Relaxed structures: amorphous SiO2/HfO2 with an oxide layer of 50% Al and 50% Tb

Each slab has the added oxide between SiO2 below and HfO2 above. Learned potentials melted, quenched and relaxed it. DFT then relaxed only its middle, for up to 12 steps.

A slab (Al4Hf24O108Si24Tb4), relaxed in r2SCAN:
164
Lattice="10.5 0 0 0 10.5 0 0 0 29" pbc="T T F"
O 4.816 9.271 5.322
O 5.303 1.534 5.449
O 2.946 6.941 5.545
O 7.318 10.379 5.533
O 1.127 8.597 5.636
O 5.71 4.229 5.749
Si 5.718 0.02 5.896
O 1.994 0.681 5.966
O 5.503 6.865 6.03
Si 4.252 7.87 6.038
O 0.053 6.23 6.113
O 7.854 5.862 6.248
Si 1.434 7.113 6.231
O 9.991 10.393 6.239
Si 5.011 2.874 6.331
O 3.381 3.003 6.296
O 0.699 2.908 6.406
Si 8.499 0.38 6.545
O 8.59 2.023 6.523
Si 6.28 5.552 6.537
Si 1.025 9.971 6.465
Si 2.096 2.129 6.722
Si 9.253 5.872 7.08
Si 9.8 2.844 7.253
O 5.594 0.103 7.519
O 3.852 8.416 7.505
O 9.397 4.352 7.619
O 5.571 2.79 7.875
O 1.685 7.072 7.851
O 1.512 9.627 7.995
O 8.112 10.235 7.989
O 6.005 5.307 8.138
O 2.183 1.842 8.326
O 9.069 6.907 8.344
Si 2.499 8.381 8.387
O 10.091 1.973 8.589
Si 6.66 10.375 8.701
Si 5.738 3.947 9.014
O 6.34 8.899 9.271
Si 0.98 1.947 9.427
O 4.313 4.095 9.891
O 2.962 8.599 9.91
O 6.835 0.83 9.975
Si 9.191 6.692 9.952
O 6.803 3.571 10.135
O 0.952 3.336 10.311
O 9.535 5.157 10.263
O 0.988 0.688 10.407
O 7.772 7.111 10.593
O 10.406 7.541 10.598
O 2.973 6.274 10.685
Si 6.571 8.168 10.687
Si 3.437 4.809 10.988
O 5.217 7.358 10.97
Si 3.639 7.755 11.126
Si 10.179 3.992 11.175
O 9.081 0.154 11.375
Si 7.484 0.327 11.399
O 8.934 2.987 11.415
Si 7.338 3.162 11.632
Si 0.166 0.269 11.732
O 6.838 9.384 11.775
Si 0.111 7.815 12.194
O 7.015 1.612 12.304
O 0.71 9.338 12.252
O 2.981 4.338 12.398
O 0.198 4.45 12.591
O 3.458 8.352 12.564
O 6.664 4.033 12.77
O 0.509 1.37 12.87
O 1.261 6.907 12.938
O 9.258 7.725 13.004
Al 1.583 5.173 13.259
Si 0.567 0.86 14.429
Tb 6.301 2.732 14.486
Tb 2.479 8.231 14.501
O 1.927 10.386 14.548
O 9.707 0.093 14.702
O 4.503 1.685 14.684
O 1.989 5.186 14.932
Tb 9.003 8.546 14.932
O 6.864 6.919 15.208
O 4.181 7.047 15.358
O 1.157 1.995 15.454
O 4.907 4.416 15.582
Al 3.495 5.486 15.71
Al 5.672 8.177 15.709
Hf 3.176 0.919 15.766
O 7.563 4.034 15.784
Al 6.437 5.388 15.831
O 0.493 8.295 15.943
O 7.161 9.333 15.87
O 4.245 9.512 15.908
Tb 0.826 3.535 17.078
O 3.043 2.449 17.284
O 9.4 2.365 17.381
O 2.935 5.183 17.427
O 6.132 2.674 17.628
O 9.6 5.043 17.581
O 6.146 5.284 17.627
O 5.822 7.947 17.561
O 2.476 10.452 17.605
O 2.595 7.892 17.716
Hf 0.852 9.065 17.748
O 9.473 10.01 17.701
Hf 7.981 3.734 17.816
Hf 7.529 9.303 17.866
O 5.884 10.485 17.899
Hf 4.483 3.791 17.963
Hf 4.189 9.121 18.086
O 7.975 7.552 18.859
O 0.867 2.36 18.991
O 0.521 7.597 19.021
Hf 9.611 1.161 19.069
Hf 2.576 6.407 19.128
Hf 2.556 1.303 19.2
Hf 9.61 6.198 19.202
Hf 6.102 6.551 19.177
Hf 6.129 1.385 19.269
O 7.926 2.382 19.422
O 4.321 2.438 19.485
O 4.327 7.6 19.506
O 4.353 5.096 19.59
O 7.8 5.081 19.619
O 0.927 5.164 19.632
O 0.837 10.378 19.599
O 7.783 10.392 19.633
O 4.138 10.365 19.686
O 2.571 1.024 21.287
O 6.067 1.02 21.289
O 9.572 1.019 21.293
O 2.573 6.273 21.295
O 6.069 6.27 21.298
O 9.568 6.269 21.298
O 2.566 3.747 21.49
O 6.067 3.746 21.489
O 9.572 3.743 21.489
O 2.567 8.998 21.493
O 6.07 8.992 21.488
O 9.569 8.994 21.484
Hf 0.819 4.858 21.782
Hf 4.318 4.86 21.783
Hf 7.821 4.859 21.78
Hf 0.818 10.11 21.774
Hf 4.32 10.107 21.775
Hf 7.818 10.108 21.774
Hf 2.568 2.271 22.875
Hf 6.067 2.272 22.873
Hf 9.569 2.273 22.876
Hf 2.568 7.523 22.879
Hf 6.07 7.521 22.88
Hf 9.569 7.526 22.877
O 0.826 0.977 23.248
O 4.32 0.977 23.247
O 7.812 0.981 23.245
O 0.817 3.417 23.308
O 4.315 3.417 23.303
O 7.82 3.419 23.3
O 0.825 6.23 23.251
O 4.319 6.227 23.257
O 7.821 6.229 23.253
O 0.814 8.671 23.302
O 4.32 8.667 23.301
O 7.82 8.671 23.301

A slab (Al4Hf24O108Si24Tb4), relaxed in r2SCAN:
164
Lattice="10.5 0 0 0 10.5 0 0 0 29" pbc="T T F"
O 3.835 1.949 5.32
O 5.42 7.312 5.319
O 4.566 9.791 5.402
O 7.179 9.641 5.48
O 4.214 4.76 5.567
O 2.009 0.063 5.753
O 0.617 8.298 5.81
O 9.753 10.49 5.812
O 0.619 5.64 5.946
O 2.869 7.014 5.858
Si 5.799 8.831 5.885
Si 3.579 0.453 5.963
Si 4.319 6.324 6.062
O 7.817 1.751 6.169
Si 3.627 3.347 6.166
Si 8.202 0.136 6.292
O 2.006 3.444 6.344
Si 0.658 9.84 6.308
Si 1.352 7.005 6.406
O 9.778 3.491 6.454
Si 0.667 4.243 6.776
Si 8.435 2.931 7.154
O 3.978 0.544 7.541
O 5.976 8.555 7.478
O 4.425 3.103 7.562
O 7.401 4.099 7.677
O 4.625 6.351 7.665
O 0.725 9.852 7.917
O 8.092 10.269 7.887
O 1.272 7.04 8.04
Si 4.677 1.736 8.4
O 0.771 4.534 8.375
O 8.822 2.155 8.521
Si 5.634 7.336 8.491
O 6.238 1.427 8.724
Si 7.788 0.97 8.935
O 6.863 6.361 8.941
Si 6.91 4.771 9.065
Si 0.694 5.954 9.143
O 5.41 4.355 9.491
Si 1.106 9.527 9.502
O 9.691 6.312 9.703
O 2.719 9.37 9.725
O 4.938 7.944 9.761
O 4.07 2.145 9.889
O 0.122 0.091 10.297
O 0.662 8.17 10.291
O 7.814 4.361 10.361
O 8.033 0.658 10.496
O 1.553 5.647 10.45
Si 4.631 3.494 10.608
Si 3.775 8.532 10.687
O 8.71 8.708 10.722
Si 9.781 7.491 10.839
Si 9.224 10.219 11.05
O 3.602 4.458 11.365
O 3.242 7.236 11.545
Si 2.635 5.737 11.608
O 5.842 3.226 11.705
O 4.598 9.491 11.697
Si 7.075 4.353 11.796
O 6.46 5.761 12.28
O 2.27 10.407 12.251
O 9.851 7.043 12.373
O 9.441 10.385 12.67
Si 3.786 10.391 12.775
O 4.346 1.35 13.027
O 7.929 3.703 13
O 2.029 5.48 13.085
Tb 5.982 2.304 13.868
Tb 1.139 0.034 13.993
Al 6.402 6.044 13.986
O 7.157 0.548 14.069
O 10.457 3.952 14.076
Al 9.716 7.467 14.061
Si 8.589 10.41 14.137
Al 8.771 4.448 14.347
O 3.741 9.591 14.261
Si 1.172 5.027 14.36
O 8.201 6.192 14.502
O 8.443 8.789 14.53
O 0.542 8.619 14.688
O 5.93 4.585 14.859
O 5.813 7.402 14.923
O 9.681 0.76 15.005
O 0.315 6.266 14.963
O 1.98 1.38 15.469
O 2.027 4.333 15.536
O 8.348 3.575 15.793
Hf 4.367 8.61 15.849
O 5.119 2.297 15.956
Tb 0.16 2.557 16
Hf 7.544 7.67 16.196
O 3.006 7.314 16.353
Hf 0.866 7.782 16.488
Hf 6.521 3.904 16.668
Hf 3.478 1.564 16.822
O 9.381 7.636 16.798
O 3.366 10.032 17.023
O 6.138 8.868 17.083
O 7.107 5.906 17.36
Tb 2.859 4.877 17.453
O 1.994 2.736 17.749
O 1.128 6.143 17.68
O 9.797 2.201 17.945
O 0.863 9.327 17.91
O 7.11 2.394 17.999
O 4.866 3.978 18.037
O 8.315 9.938 18.411
O 4.314 1.231 18.748
Al 8.38 1.257 18.701
Hf 2.719 9.619 19.007
O 9.43 4.9 19.168
O 4.407 8.753 19.184
Hf 6.234 9.461 19.155
Hf 7.794 5.978 19.297
Hf 0.654 2.42 19.402
Hf 5.642 2.599 19.404
Hf 0.434 6.111 19.517
Hf 10.03 9.435 19.496
O 9.437 7.51 19.633
O 1.578 4.343 19.85
O 1.776 0.757 19.859
O 6.848 0.883 19.908
O 6.841 4.354 19.942
O 6.943 7.799 19.873
O 1.65 8.003 19.907
O 9.652 0.924 19.958
O 0.407 2.584 21.558
O 5.652 2.599 21.557
O 0.41 6.087 21.56
O 5.655 6.089 21.557
O 0.404 9.592 21.553
O 5.654 9.587 21.55
O 8.186 6.087 21.747
O 2.931 9.592 21.745
O 2.931 2.594 21.757
O 8.18 2.593 21.752
O 2.934 6.091 21.753
O 8.178 9.589 21.756
Hf 1.815 0.841 22.039
Hf 7.068 0.841 22.039
Hf 1.818 4.342 22.044
Hf 7.064 4.342 22.042
Hf 1.818 7.842 22.037
Hf 7.067 7.836 22.038
Hf 4.402 2.593 23.143
Hf 9.652 2.588 23.14
Hf 4.403 6.092 23.142
Hf 9.651 6.087 23.14
Hf 4.402 9.591 23.133
Hf 9.654 9.588 23.138
O 0.445 0.836 23.512
O 5.694 0.843 23.505
O 0.445 4.337 23.514
O 5.696 4.344 23.517
O 0.445 7.843 23.506
O 5.695 7.842 23.509
O 3.254 0.84 23.564
O 8.505 0.842 23.566
O 3.254 4.345 23.574
O 8.504 4.342 23.568
O 3.255 7.845 23.564
O 8.505 7.834 23.566

A slab (Al4Hf24O108Si24Tb4), relaxed in r2SCAN:
164
Lattice="10.5 0 0 0 10.5 0 0 0 29" pbc="T T F"
O 3.696 0.195 5.315
O 1.957 2.213 5.353
O 0.95 10.071 5.402
O 6.264 9.827 5.516
O 7.103 7.134 5.689
O 8.821 9.131 5.698
Si 2.177 0.62 5.775
O 6.562 4.452 5.783
O 9.173 5.46 5.779
O 1.336 4.87 5.869
O 0.394 7.495 6.03
O 3.919 3.954 6.128
Si 7.304 8.705 6.143
Si 5.102 0.3 6.172
Si 2.313 3.588 6.219
Si 7.601 5.665 6.226
Si 10.387 9.056 6.186
O 5.554 1.892 6.292
Si 0.138 5.901 6.38
Si 5.445 3.518 6.586
O 2.238 0.575 7.384
O 10.259 9.547 7.729
O 4.855 10.169 7.656
O 2.057 3.175 7.767
O 7.612 5.646 7.848
O 6.982 8.707 7.757
O 0.058 5.784 7.994
O 5.776 3.847 8.176
Si 1.889 1.726 8.451
Si 5.565 8.991 8.522
O 4.657 7.613 8.561
O 0.335 1.472 8.848
Si 6.919 4.729 8.98
Si 10.296 10.442 9.057
O 2.386 6.111 9.346
O 8.16 3.718 9.36
O 8.763 0.283 9.504
Si 0.765 5.739 9.491
Si 3.52 7.25 9.732
O 2.655 1.918 9.859
O 2.742 8.676 9.938
O 0.266 4.28 10.054
O 6.13 9.102 10.081
O 6.402 5.356 10.346
O 0.456 9.666 10.263
O 4.581 0.493 10.407
Si 9.269 3.828 10.541
O 0.229 6.747 10.683
Si 8.531 0.94 10.967
Si 3.382 1.26 11.121
O 4.298 7.031 11.116
Si 1.748 9.231 11.069
Si 5.864 10.375 11.127
O 6.899 1.104 11.157
O 9.315 2.345 11.2
O 8.692 4.926 11.598
O 2.333 0.116 11.748
Al 5.689 7.85 11.721
Si 7.11 5.31 11.87
O 8.987 10.407 12.066
O 6.912 6.846 12.338
Si 0.494 6.941 12.309
O 1.441 8.292 12.324
O 5.585 9.476 12.425
O 3.812 2 12.466
O 6.475 4.228 12.844
O 1.41 5.719 12.854
O 9.716 7.294 13.234
Al 8.687 0.17 13.727
Tb 1.772 1.164 13.772
Tb 5.632 2.492 13.8
O 1.51 3.218 13.886
O 7.355 1.228 14.176
Si 1.582 4.785 14.192
O 10.327 0.398 14.343
O 7.982 9.128 14.343
Si 8.892 7.774 14.574
O 3.006 5.045 14.995
O 0.439 5.271 15.178
O 7.952 6.567 15.161
O 4.864 1.187 15.518
O 5.389 4.27 15.526
O 2.148 0.108 15.668
O 9.859 8.291 15.772
Tb 6.756 10.412 15.979
O 8.672 3.921 16.198
Si 3.943 4.673 16.25
Hf 7.111 5.094 16.181
Hf 0.126 10.185 16.308
Al 3.753 0.132 16.385
Al 10.215 4.693 16.568
O 4.779 9.213 16.607
O 8.891 0.721 16.664
O 3.515 3.317 17.112
O 4.15 5.867 17.34
O 0.145 3.384 17.684
O 0.62 0.973 17.835
O 10.199 5.951 17.765
O 6.949 6.304 17.78
O 7.134 9.018 17.775
O 6.751 1.212 17.894
Hf 8.618 2.426 17.931
O 6.843 3.666 17.856
O 0.215 9.056 17.979
O 3.531 0.851 18.053
Tb 8.987 7.787 18.113
Hf 5.372 7.9 18.094
Hf 1.897 2.441 18.286
Hf 5.177 2.486 18.386
O 3.495 7.984 18.798
O 2.001 4.253 19.213
O 8.771 3.996 19.426
Hf 3.411 5.831 19.446
O 5.03 4.142 19.491
Hf 0.053 5.124 19.544
Hf 6.989 5.117 19.537
Hf 0.117 10.356 19.544
Hf 7.152 10.38 19.497
O 5.444 9.28 19.641
O 8.787 1.372 19.703
Hf 3.462 9.913 19.683
O 8.825 9.321 19.779
O 5.392 6.605 19.898
O 5.316 1.395 20.007
O 1.727 1.542 20.012
O 1.613 6.535 20.023
O 8.737 6.48 19.957
O 1.696 9.379 20.146
O 0.007 0.232 21.616
O 3.503 0.232 21.615
O 7.008 0.232 21.615
O 0.008 5.481 21.614
O 3.511 5.483 21.615
O 7.013 5.482 21.612
O 0.011 2.76 21.813
O 3.512 2.76 21.815
O 7.014 2.761 21.812
O 0.011 8.01 21.81
O 3.511 8.011 21.809
O 7.01 8.01 21.807
Hf 1.76 1.648 22.101
Hf 5.263 1.65 22.1
Hf 8.761 1.647 22.101
Hf 1.761 6.899 22.097
Hf 5.26 6.898 22.095
Hf 8.76 6.898 22.094
Hf 0.011 4.234 23.201
Hf 3.512 4.234 23.202
Hf 7.014 4.237 23.2
Hf 0.009 9.484 23.2
Hf 3.509 9.485 23.2
Hf 7.009 9.482 23.199
O 1.758 0.279 23.574
O 5.257 0.281 23.572
O 8.759 0.281 23.576
O 1.76 3.088 23.629
O 5.264 3.09 23.626
O 8.762 3.091 23.626
O 1.762 5.529 23.57
O 5.263 5.53 23.569
O 8.761 5.533 23.573
O 1.76 8.339 23.622
O 5.261 8.338 23.623
O 8.758 8.339 23.619

A slab (Al4Hf24O108Si24Tb4), relaxed in r2SCAN:
164
Lattice="10.5 0 0 0 10.5 0 0 0 29" pbc="T T F"
O 8.274 3.358 5.371
O 6.327 1.685 5.452
O 5.627 4.313 5.686
O 10.084 5.055 5.78
O 4.597 10.316 5.812
O 1.891 0.118 5.911
Si 6.782 3.162 5.943
O 0.167 2.249 6.085
Si 9.652 3.538 6.227
O 1.067 7.062 6.233
O 9.786 10.264 6.212
O 9.02 7.674 6.252
O 7.184 9.766 6.314
Si 5.993 0.391 6.38
O 3.303 5.57 6.527
O 3.271 8.268 6.452
Si 3.222 9.884 6.532
Si 0.534 0.724 6.614
Si 10.114 6.482 6.59
Si 8.67 9.215 6.743
Si 2.508 6.942 6.944
Si 4.653 4.762 6.952
O 6.888 3.154 7.571
O 4.352 3.371 7.788
O 9.363 3.619 7.81
O 5.704 0.952 7.904
O 5.41 5.811 7.918
O 3.261 10.345 8.084
O 0.81 0.624 8.244
O 9.987 6.098 8.182
Si 5.638 2.513 8.377
O 8.748 9.251 8.364
O 2.224 7.022 8.537
Si 9.175 4.836 8.849
O 6.569 7.898 8.862
Si 2.168 0.381 9.134
O 7.698 5.417 9.113
Si 6.348 6.304 9.118
Si 7.861 8.7 9.603
O 2.403 1.936 9.731
O 2.756 4.767 9.84
O 5.858 2.537 9.939
Si 2.204 6.3 9.957
O 9.604 4.176 10.238
O 0.638 6.364 10.339
O 1.836 9.82 10.315
O 5.581 6.044 10.53
Si 2.554 3.311 10.63
O 8.787 7.726 10.6
O 7.381 9.946 10.554
O 2.811 7.411 10.989
O 4.434 0.47 11.209
Si 5.123 1.915 11.225
Si 10.105 7.078 11.333
O 3.91 2.967 11.498
Si 2.019 8.735 11.517
O 1.272 3.719 11.551
Si 10.219 4.239 11.719
Si 7.203 0.017 12.071
Si 5.399 5.589 12.084
O 0.464 8.303 12.068
O 6.47 1.531 12.216
O 9.84 5.784 12.303
O 6.265 4.31 12.492
O 3.814 5.343 12.455
O 9.56 3.212 12.739
O 2.787 9.329 12.776
O 6.025 9.515 12.757
Al 4.216 10.295 12.811
O 5.853 6.88 12.986
O 8.514 10.448 12.963
Si 3.217 4.619 13.788
Si 6.181 8.197 13.807
O 2.55 3.189 13.918
O 4.274 0.84 14.195
Al 10.061 2.486 14.198
Tb 6.477 3.153 14.259
O 7.705 8.069 14.396
Tb 9.87 9.553 14.358
O 0.465 1.029 14.549
O 2.185 5.691 14.476
O 4.599 4.517 14.755
O 5.048 8.659 14.844
O 8.507 2.255 15.05
O 7.801 4.709 15.291
O 0.117 3.769 15.464
O 10.176 7.213 15.522
Tb 2.11 2.089 15.739
Hf 8.16 6.632 15.811
Hf 4.782 10.362 15.892
O 6.354 1.106 15.992
Hf 1.049 5.745 16.064
Al 8.985 3.77 16.264
Al 8.045 1.136 16.406
O 6.114 6.606 16.378
O 9.076 10.181 16.384
Hf 4.359 5.514 16.482
O 3.056 0.331 16.703
O 2.762 6.955 16.668
O 2.52 4.323 16.904
O 9.338 5.257 17.285
O 5.33 4.041 17.371
O 8.69 2.483 17.473
O 8.142 7.837 17.453
O 5.35 9.271 17.616
O 1.429 2.192 17.993
O 1.183 8.866 17.959
Hf 9.701 9.111 18.126
Hf 6.284 7.543 18.268
O 1.158 5.857 18.499
O 4.503 6.349 18.572
Hf 2.492 7.425 18.554
O 7.243 0.73 18.801
Hf 1.798 3.9 18.827
Tb 2.116 0.297 18.879
O 10.042 0.315 19.099
O 4.051 1.121 19.248
Hf 5.515 4.467 19.242
O 7.187 5.859 19.151
Hf 9.225 5.689 19.301
Hf 5.493 10.396 19.317
Hf 8.696 1.868 19.369
O 9.889 7.566 19.452
O 10.258 3.726 19.679
O 3.572 3.815 19.72
O 3.462 8.825 19.669
O 7.09 3.288 19.792
O 6.782 8.711 19.79
O 1.747 4.886 21.382
O 5.248 4.89 21.383
O 8.739 4.89 21.384
O 1.747 10.135 21.377
O 5.248 10.138 21.379
O 8.738 10.139 21.378
O 1.75 2.359 21.573
O 5.252 2.362 21.578
O 8.75 2.363 21.576
O 1.749 7.609 21.575
O 5.25 7.611 21.579
O 8.748 7.612 21.576
Hf 0 3.475 21.864
Hf 3.5 3.475 21.864
Hf 6.999 3.479 21.867
Hf 0 8.723 21.86
Hf 3.501 8.724 21.861
Hf 6.999 8.729 21.864
Hf 1.75 0.887 22.96
Hf 5.251 0.889 22.964
Hf 8.749 0.89 22.962
Hf 1.75 6.138 22.965
Hf 5.25 6.139 22.968
Hf 8.748 6.14 22.968
O 3.5 4.844 23.338
O 6.997 4.846 23.346
O 10.498 4.844 23.335
O 3.499 10.093 23.332
O 6.998 10.095 23.34
O 10.497 10.094 23.33
O 0.001 2.035 23.389
O 3.499 2.034 23.39
O 7.001 2.036 23.391
O 0 7.286 23.39
O 3.499 7.286 23.392
O 7.001 7.288 23.393

A slab (Al4Hf24O108Si24Tb4), relaxed in r2SCAN:
164
Lattice="10.5 0 0 0 10.5 0 0 0 29" pbc="T T F"
O 10.432 10.447 5.048
O 2.629 0.649 5.149
O 0.204 5.222 5.146
O 7.85 9.579 5.171
O 0.784 2.546 5.326
O 2.8 4.302 5.266
O 8.093 5.905 5.337
O 5.471 4.987 5.378
O 6.049 7.687 5.53
O 9.876 7.841 5.5
O 5.212 10.276 5.545
Si 1.084 0.961 5.63
Si 1.238 4.073 5.727
Si 9.383 9.387 5.741
Si 6.55 6.152 5.844
Si 9.622 6.257 5.846
O 4.524 2.376 5.861
Si 6.425 9.243 5.929
Si 4.026 0.804 6.017
Si 4.257 4.004 5.961
O 1.032 0.646 7.217
O 1.184 4.244 7.339
O 9.28 9.691 7.346
O 6.723 6.075 7.439
O 4.113 4.438 7.518
O 9.85 6.064 7.465
O 6.734 9.429 7.531
O 3.598 0.367 7.551
Si 2.177 0.593 8.339
Si 8.024 10.09 8.295
O 7.815 1.216 8.385
Si 0.467 5.274 8.359
O 7.889 3.904 8.49
O 5.628 2.714 8.665
Si 7.397 5.42 8.712
O 2.755 2.19 8.756
Si 4.028 3.275 8.774
O 1.372 6.446 9.046
Si 7.171 2.533 9.091
O 8.229 6.709 9.322
O 10.376 4.366 9.546
O 1.805 10.196 9.602
O 8.14 9.535 9.808
O 3.847 4.081 10.15
O 6.478 5.452 10.12
O 10.388 8.288 10.345
Si 1.03 7.172 10.463
Si 7.225 6.926 10.605
O 7.429 2.511 10.709
O 4.12 9.913 10.703
O 5.781 7.582 10.973
Si 9.062 8.934 11.027
Si 2.559 9.669 10.973
Si 10.265 4.577 11.136
O 2.337 7.962 11.057
O 8.678 4.71 11.529
O 0.574 5.96 11.472
Tb 4.728 5.242 11.607
O 8.19 7.672 11.651
Al 5.231 9.076 11.676
O 0.307 3.258 11.915
Si 7.638 3.492 12.012
O 9.381 9.975 12.162
O 2.008 10.247 12.349
O 6.255 4.095 12.534
O 6.085 9.857 13.013
O 4.201 8.359 13.058
O 8.522 2.761 13.224
Si 10.161 3.099 13.42
O 3.335 5.671 13.386
Al 2.812 7.392 13.573
Tb 0.32 9.927 13.688
O 1.083 7.675 13.779
O 10.329 4.601 14.002
Si 5.354 8.961 14.144
O 0.173 1.829 14.287
O 6.269 7.691 14.564
O 8.905 7.796 14.56
Hf 10.389 6.421 14.817
O 3.375 7.378 15.268
Hf 3.442 5.287 15.384
O 8.092 5.653 15.36
Si 7.618 7.293 15.394
O 4.648 9.789 15.365
O 3.944 3.337 15.587
Tb 3.245 1.228 15.735
O 9.81 10.045 15.693
Tb 8.748 1.464 15.811
O 1.498 5.569 15.905
O 2.074 9.883 16.047
O 6.908 3.219 16.066
O 9.414 3.57 16.437
Si 8.001 4.38 16.399
O 5.131 5.56 16.418
Al 3.386 8.656 16.428
O 10.368 7.39 16.743
Al 5.287 3.256 16.842
O 7.271 7.64 16.93
O 4.928 1.467 17.159
Hf 0.28 9.367 17.241
O 7.508 0.532 17.405
O 2.107 1.794 17.541
O 4.817 8.457 17.613
O 9.99 1.306 17.666
O 2.194 8.05 17.716
O 7.593 5.032 17.821
Hf 0.491 3.073 17.947
Hf 1.079 6.195 17.911
O 2.221 4.486 18.042
Hf 5.958 6.461 18.013
Hf 5.724 10.282 17.979
O 5.157 4.017 18.437
O 10.135 4.932 18.591
O 9.562 9.472 18.773
Hf 8.621 0.652 19.131
O 4.214 6.544 19.108
O 4.002 10.254 19.137
Hf 2.589 1.147 19.412
O 8.311 2.712 19.536
Hf 3.658 4.577 19.543
Hf 3.156 8.29 19.548
Hf 8.401 4.622 19.715
O 1.564 9.867 19.745
O 6.763 10.266 19.732
O 0.786 2.517 19.776
O 1.673 6.594 19.755
O 6.944 6.19 19.926
O 3.278 2.781 20.216
O 4.664 8.328 21.104
O 9.951 4.787 21.247
O 4.754 4.95 21.32
O 9.996 0.882 21.368
O 4.918 1.191 21.512
O 2.184 4.694 21.514
O 10.185 8.071 21.493
O 2.106 8.156 21.455
O 2.123 1.038 21.6
Hf 1.283 2.902 21.742
Hf 6.11 9.851 21.748
O 7.378 4.395 21.804
Hf 1.077 6.357 21.76
Hf 0.995 9.853 21.825
Hf 6.319 6.221 21.931
O 7.354 8.247 21.975
O 7.429 0.762 22.4
Hf 6.231 2.7 22.89
Hf 3.593 8.129 22.869
Hf 8.957 4.58 22.988
Hf 3.713 4.83 23.023
Hf 9.015 7.922 23.026
Hf 3.645 0.943 23.122
Hf 9.19 1.243 23.121
O 2.869 2.907 23.192
O 10.454 2.906 23.267
O 10.263 6.332 23.33
O 4.942 6.659 23.305
O 4.888 9.666 23.318
O 7.823 6.272 23.449
O 2.45 6.447 23.358
O 2.339 9.79 23.431
O 9.862 9.817 23.474
O 8.041 2.852 23.83
O 5.402 4.185 23.809
O 5.171 1.633 24.13

A slab (Al4Hf24O108Si24Tb4), relaxed in r2SCAN:
164
Lattice="10.5 0 0 0 10.5 0 0 0 29" pbc="T T F"
O 8.019 7.15 5.293
O 6.321 9.27 5.398
O 5.318 6.712 5.544
O 8.17 0.663 5.748
O 4.869 4.063 5.685
O 5.598 1.404 5.92
O 0.346 6.641 5.94
Si 6.573 7.713 5.87
O 3.066 2.214 6.098
Si 6.651 0.181 6.185
O 2.818 5.676 6.191
O 0.367 1.914 6.336
Si 4.449 5.534 6.285
Si 9.285 6.987 6.331
Si 4.62 2.615 6.418
O 8.524 3.012 6.517
Si 9.27 1.555 6.613
O 1.88 10.378 6.663
Si 1.857 1.486 6.895
Si 1.638 6.504 6.941
O 9.398 8.479 6.983
O 8.886 5.684 7.213
O 2.342 7.92 7.261
O 6.735 7.722 7.49
Si 8.494 4.187 7.63
O 6.513 10.289 7.783
O 9.37 0.597 7.936
O 4.791 5.529 7.88
Si 1.972 9.331 7.896
O 4.869 2.918 8.019
Si 9.541 9.507 8.239
O 7.057 4.287 8.33
O 1.124 5.967 8.408
O 2.27 1.735 8.483
Si 6.81 8.898 8.6
O 9.59 3.572 8.658
Si 5.484 4.293 8.675
O 0.569 9.319 8.733
O 3.149 9.835 8.888
O 8.345 9.067 9.235
Si 0.181 4.811 9.358
Si 2.706 0.738 9.686
O 5.89 8.581 9.842
O 1.06 3.729 10.274
O 5.233 4.381 10.255
O 9.936 5.813 10.351
O 1.327 1.011 10.578
O 3.97 0.972 10.665
Si 0.683 2.392 11.129
O 9.501 2.291 11.301
O 7.568 4.481 11.426
O 5.893 6.627 11.408
Si 6.143 8.228 11.437
Si 5.982 5.013 11.565
O 7.704 8.481 11.827
Tb 9.548 7.231 11.925
O 2.801 9.516 11.946
O 5.434 9.588 12.043
Si 4.081 10.491 11.994
Si 8.329 3.225 12.108
O 10.251 9.431 12.067
Tb 8.428 0.021 12.442
O 7.304 2.059 12.585
O 1.161 2.412 12.706
Al 1.33 9.26 12.836
O 5.41 4.526 12.962
O 4.181 1.028 13.252
O 0.897 7.513 13.264
O 9.169 3.795 13.393
O 5.895 7.706 13.823
Al 10.344 2.597 13.899
O 8.533 6.843 13.941
O 9.583 1.055 14.247
Tb 5.886 2.867 14.314
O 1.756 10.111 14.323
Hf 2.722 1.717 14.479
Si 7.333 7.899 14.479
O 7.935 9.439 14.459
Si 1.271 6.911 14.736
O 0.468 5.495 14.947
O 2.857 6.996 14.869
O 3.873 3.144 14.978
O 1.046 2.915 15.149
O 6.752 4.613 15.438
Tb 4.987 6.337 15.38
Hf 8.429 5.565 15.624
Hf 8.737 0.234 15.845
O 7.116 1.365 15.926
O 0.723 7.913 15.932
Si 0.582 4.215 16.034
O 7.144 7.22 15.955
Hf 2.572 9.234 16.036
O 3.2 0.726 16.136
O 9.511 3.914 16.27
O 4.08 8.167 16.801
O 9.202 9.237 17.146
O 1.561 4.64 17.191
O 9.23 6.27 17.478
O 4.739 5.789 17.584
Al 10.379 7.715 17.585
O 9.027 1.292 17.735
O 1.692 9.751 17.682
O 5.189 0.457 17.832
O 1.292 1.884 17.781
O 5.056 2.936 17.768
Hf 6.74 1.845 17.887
Hf 3.337 1.71 18.077
Al 3.618 7.07 18.206
O 1.755 7.119 18.317
Si 10.397 1.903 18.557
O 7.266 3.609 18.673
O 10.173 3.411 19.105
Hf 5.188 4.561 19.077
O 7.066 8.741 19.072
Hf 8.732 9.793 19.145
O 3.172 3.426 19.214
Hf 1.688 4.9 19.175
Hf 8.684 5.005 19.175
O 10.312 8.498 19.277
Hf 5.357 9.663 19.285
O 3.768 8.407 19.403
Hf 1.813 9.048 19.466
O 7.043 0.748 19.632
O 3.345 0.501 19.68
O 10.39 0.719 19.705
O 6.894 5.823 19.717
O 3.483 5.873 19.697
O 10.463 5.837 19.794
O 1.698 4.713 21.343
O 5.194 4.715 21.345
O 8.703 4.717 21.345
O 1.694 9.964 21.337
O 5.204 9.966 21.338
O 8.698 9.967 21.338
O 1.702 1.993 21.526
O 5.197 1.993 21.531
O 8.7 1.992 21.531
O 1.699 7.239 21.535
O 5.199 7.241 21.533
O 8.697 7.242 21.533
Hf 3.448 0.875 21.816
Hf 6.948 0.876 21.819
Hf 10.45 0.873 21.818
Hf 3.448 6.122 21.828
Hf 6.947 6.125 21.825
Hf 10.448 6.123 21.828
Hf 1.701 3.457 22.924
Hf 5.198 3.458 22.926
Hf 8.701 3.458 22.924
Hf 1.698 8.708 22.922
Hf 5.199 8.71 22.922
Hf 8.698 8.713 22.922
O 6.948 2.311 23.347
O 10.452 2.308 23.344
O 3.444 4.749 23.301
O 6.949 4.752 23.296
O 10.453 4.751 23.302
O 3.446 9.999 23.284
O 6.95 10.005 23.294
O 10.448 10.003 23.293
O 3.448 2.305 23.351
O 3.451 7.559 23.354
O 6.947 7.562 23.351
O 10.447 7.561 23.35
